Relaxed surfaces of Co5Ta (Pmmn)

Miller indices refer to the conventional cell with roughly a = 3.6 Å, b = 7.7 Å, c = 5.1 Å. A slab's termination, or an adsorbate's site, needn't be the most stable one. Unless it was free, the lattice is the bulk crystal's, which may come from another functional.

A (130) slab (50 Co and 10 Ta atoms, net moment 68.5 μB), relaxed in r2SCAN:
60
Lattice="5.1201 0 0 0 13.2426 0 0 0 23.3403" pbc="T T F"
Co 3.239 0.288 7.482
Ta 1.922 2.516 7.525
Co 3.28 4.775 7.481
Co 1.881 6.909 7.482
Ta 3.199 9.137 7.525
Co 1.84 11.396 7.481
Co 0.559 0.351 7.553
Co 4.481 2.559 7.631
Co 0.641 4.841 7.639
Co 4.561 6.973 7.553
Co 0.639 9.18 7.631
Co 4.479 11.462 7.639
Co 3.276 1.832 9.549
Co 4.539 4.022 9.536
Ta 3.156 6.263 9.531
Co 1.844 8.453 9.549
Co 0.581 10.643 9.536
Ta 1.964 12.884 9.531
Co 1.839 4.029 9.569
Co 0.611 6.286 9.596
Co 3.281 10.651 9.569
Co 4.509 12.908 9.596
Co 0.619 1.897 9.679
Co 4.501 8.518 9.679
Co 4.526 1.066 11.625
Co 1.833 5.514 11.649
Co 0.594 7.687 11.625
Co 3.287 12.135 11.649
Co 1.833 1.108 11.692
Co 0.599 3.311 11.67
Ta 3.155 3.311 11.67
Co 4.526 5.556 11.715
Co 3.287 7.729 11.692
Ta 1.965 9.932 11.67
Co 4.521 9.932 11.67
Co 0.594 12.177 11.715
Co 0.611 0.335 13.744
Co 0.619 4.725 13.661
Co 4.509 6.956 13.744
Co 4.501 11.346 13.661
Ta 3.156 0.358 13.81
Co 1.839 2.592 13.771
Co 4.539 2.6 13.804
Co 3.276 4.789 13.791
Ta 1.964 6.98 13.81
Co 0.581 9.221 13.804
Co 3.281 9.213 13.771
Co 1.844 11.411 13.791
Co 0.641 1.78 15.701
Co 4.481 4.063 15.709
Co 4.479 8.401 15.701
Co 0.639 10.684 15.709
Ta 1.922 4.105 15.815
Co 0.559 6.27 15.788
Ta 3.199 10.727 15.815
Co 4.561 12.891 15.788
Co 3.28 1.847 15.859
Co 3.239 6.333 15.858
Co 1.84 8.468 15.859
Co 1.881 12.955 15.858

A (102) slab (50 Co and 10 Ta atoms, net moment 69 μB), relaxed in r2SCAN:
60
Lattice="7.6775 0 0 0 8.8294 0 0 0 23.399" pbc="T T F"
Co 0.635 1.18 7.54
Co 3.204 1.18 7.54
Co 4.388 3.343 7.549
Co 7.128 3.343 7.549
Co 1.919 3.392 7.468
Co 5.758 5.524 7.548
Ta 1.919 7.808 7.504
Ta 5.758 1.127 7.575
Co 0.616 5.477 7.642
Co 3.223 5.477 7.642
Co 4.53 7.647 7.69
Co 6.987 7.647 7.69
Ta 1.919 1.846 9.545
Co 0.656 4.075 9.55
Co 3.182 4.075 9.55
Co 1.919 6.293 9.547
Ta 5.758 4.005 9.588
Co 4.394 6.268 9.602
Co 7.122 6.268 9.602
Co 0.599 8.407 9.636
Co 3.24 8.407 9.636
Co 4.514 1.748 9.683
Co 7.002 1.748 9.683
Co 5.758 8.451 9.653
Co 0.665 7.043 11.637
Co 3.174 7.043 11.637
Co 1.919 0.389 11.68
Co 4.405 0.381 11.661
Co 7.111 0.381 11.661
Co 0.566 2.549 11.738
Co 3.273 2.549 11.738
Co 5.758 2.541 11.719
Ta 1.919 4.823 11.65
Ta 5.758 6.937 11.749
Co 4.504 4.716 11.762
Co 7.013 4.716 11.762
Co 0.675 1.182 13.716
Co 3.164 1.182 13.716
Co 1.919 3.308 13.746
Co 4.437 3.352 13.763
Co 7.079 3.352 13.763
Co 0.555 5.492 13.797
Co 3.284 5.492 13.797
Co 4.495 7.685 13.849
Co 7.021 7.685 13.849
Ta 1.919 7.755 13.811
Ta 5.758 1.084 13.854
Co 5.758 5.466 13.852
Co 0.691 4.112 15.709
Co 3.148 4.112 15.709
Ta 1.919 1.803 15.824
Co 4.454 6.282 15.757
Co 7.062 6.282 15.757
Co 0.549 8.417 15.85
Co 3.289 8.417 15.85
Co 4.474 1.75 15.859
Co 7.043 1.75 15.859
Ta 5.758 3.952 15.895
Co 1.919 6.236 15.851
Co 5.758 8.368 15.931

A (010) slab (20 Co and 4 Ta atoms, net moment 27.4 μB), relaxed in r2SCAN with the first 8 atoms held:
24
Lattice="3.5966 0 0 0 5.1201 0 0 0 28.9918" pbc="T T F"
Co 2.697 1.824 12.552
Co 2.697 4.53 12.629
Co 0.899 0.59 13.787
Co 0.899 3.296 13.864
Ta 2.697 1.982 15.128
Co 2.697 4.527 15.128
Co 0.899 3.296 16.391
Co 0.899 0.59 16.468
Ta 2.697 1.926 7.561
Co 2.697 4.491 7.671
Co 0.899 3.2 8.649
Co 0.899 0.583 8.791
Co 2.697 1.829 9.977
Co 2.697 4.553 10.013
Co 0.899 0.601 11.291
Ta 0.899 3.146 11.273
Co 2.697 4.54 17.617
Co 2.697 1.824 17.723
Co 0.899 0.616 18.963
Ta 0.899 3.166 18.97
Co 2.697 1.867 20.348
Co 2.697 4.516 20.329
Co 0.899 0.588 21.27
Co 0.899 3.144 21.415

A (120) slab (80 Co and 16 Ta atoms, net moment 111.3 μB), relaxed in r2SCAN:
96
Lattice="5.1201 0 0 0 21.0416 0 0 0 25.3985" pbc="T T F"
Co 0.558 18.535 7.641
Ta 3.097 18.634 7.61
Co 1.873 16.458 7.946
Co 4.487 16.498 7.947
Co 1.929 5.824 7.987
Co 4.529 6.135 8.088
Co 3.239 14.357 8.309
Co 3.294 3.858 8.371
Co 0.624 3.942 8.463
Co 0.609 14.463 8.453
Ta 1.985 1.659 8.771
Ta 1.912 12.161 8.769
Co 4.544 1.697 8.877
Co 4.465 12.231 8.869
Co 0.608 20.526 9.076
Co 3.225 9.977 9.2
Co 0.543 10.052 9.224
Co 3.351 20.573 9.18
Co 1.847 7.873 9.414
Co 4.492 7.98 9.676
Co 1.856 18.374 9.656
Co 4.522 18.463 9.735
Co 0.638 5.741 10.114
Ta 3.164 16.217 10.057
Co 0.612 16.257 10.101
Ta 3.172 5.689 10.15
Co 1.825 3.522 10.53
Co 4.539 3.494 10.488
Co 1.837 14.035 10.494
Co 4.543 14.021 10.477
Co 3.27 1.381 10.922
Co 3.263 11.883 10.889
Co 0.614 1.436 10.985
Co 0.6 11.97 10.985
Ta 1.941 9.731 11.321
Ta 1.983 20.274 11.318
Co 4.494 9.771 11.381
Co 4.537 20.295 11.379
Co 0.575 7.542 11.758
Co 3.266 7.596 11.838
Co 0.605 18.057 11.822
Co 3.29 18.1 11.858
Co 1.827 5.4 12.287
Co 4.548 5.456 12.341
Co 1.833 15.919 12.261
Co 4.54 15.976 12.324
Co 0.612 3.238 12.701
Ta 3.164 3.253 12.712
Co 0.612 13.772 12.697
Ta 3.164 13.758 12.687
Co 4.54 1.035 13.075
Co 1.833 1.092 13.137
Co 1.827 11.611 13.111
Co 4.548 11.555 13.058
Co 3.29 19.953 13.54
Co 3.266 9.415 13.561
Co 0.575 9.469 13.64
Co 0.605 19.995 13.577
Co 4.494 7.24 14.018
Co 4.537 17.758 14.02
Ta 1.941 7.28 14.078
Ta 1.983 17.779 14.081
Co 0.6 5.041 14.414
Co 0.614 15.575 14.413
Co 3.263 5.127 14.509
Co 3.27 15.629 14.477
Co 1.837 2.976 14.905
Co 4.543 2.989 14.921
Co 1.825 13.489 14.868
Co 4.539 13.516 14.91
Ta 3.172 11.321 15.248
Co 0.612 0.754 15.297
Ta 3.164 0.794 15.342
Co 0.638 11.27 15.284
Co 4.492 9.031 15.722
Co 4.522 19.59 15.664
Co 1.856 19.678 15.742
Co 1.847 9.137 15.984
Co 0.543 6.959 16.174
Co 3.225 7.034 16.199
Co 3.351 17.479 16.218
Co 0.608 17.527 16.323
Co 4.465 4.779 16.53
Co 4.544 15.314 16.521
Ta 1.912 4.849 16.63
Ta 1.985 15.352 16.627
Co 0.609 2.548 16.946
Co 0.624 13.069 16.935
Co 3.294 13.153 17.027
Co 3.239 2.654 17.09
Co 4.529 10.876 17.311
Co 1.929 11.187 17.412
Co 4.487 0.513 17.451
Co 1.873 0.552 17.453
Ta 3.097 19.418 17.788
Co 0.558 19.518 17.758
